Relaxed surfaces of N5Nb4 (I4/m)

Miller indices refer to the conventional cell with roughly a = 6.9 Å, c = 4.3 Å. A slab's termination, or an adsorbate's site, needn't be the most stable one. Unless it was free, the lattice is the bulk crystal's, which may come from another functional.

A (001) slab with NH3 added as an adsorbate (H3N21Nb16), relaxed in RPBE with the first 18 atoms held:
40
Lattice="6.9253 0 0 0 6.9253 0 0 0 21.2508" pbc="T T F"
N 0 0 5.92
N 4.139 1.293 6.06
N 1.293 2.786 6.06
N 5.632 4.139 6.06
N 2.786 5.632 6.06
Nb 2.072 0.837 6.254
Nb 6.089 2.072 6.254
Nb 0.837 4.853 6.254
Nb 4.853 6.089 6.254
Nb 4.155 1.513 8.243
Nb 1.513 2.77 8.243
Nb 5.412 4.155 8.243
Nb 2.77 5.412 8.243
N 2.132 0.644 8.286
N 6.281 2.132 8.286
N 3.463 3.463 8.303
N 0.644 4.794 8.286
N 4.794 6.281 8.286
N 0.015 0.008 10.447
N 4.106 1.34 10.444
Nb 1.986 0.706 10.513
Nb 6.212 1.936 10.508
N 1.328 2.818 10.468
N 5.596 4.111 10.469
Nb 0.689 4.99 10.502
N 2.821 5.6 10.459
Nb 4.976 6.254 10.51
Nb 1.426 2.65 12.486
Nb 5.53 4.286 12.486
Nb 2.626 5.513 12.487
Nb 4.352 1.308 12.564
N 2.176 0.681 12.691
N 6.273 2.169 12.696
N 0.672 4.755 12.686
N 4.789 6.224 12.703
N 3.445 3.518 12.853
N 4.309 1.33 14.976
H 3.556 0.746 15.347
H 5.196 0.987 15.348
H 4.16 2.285 15.31
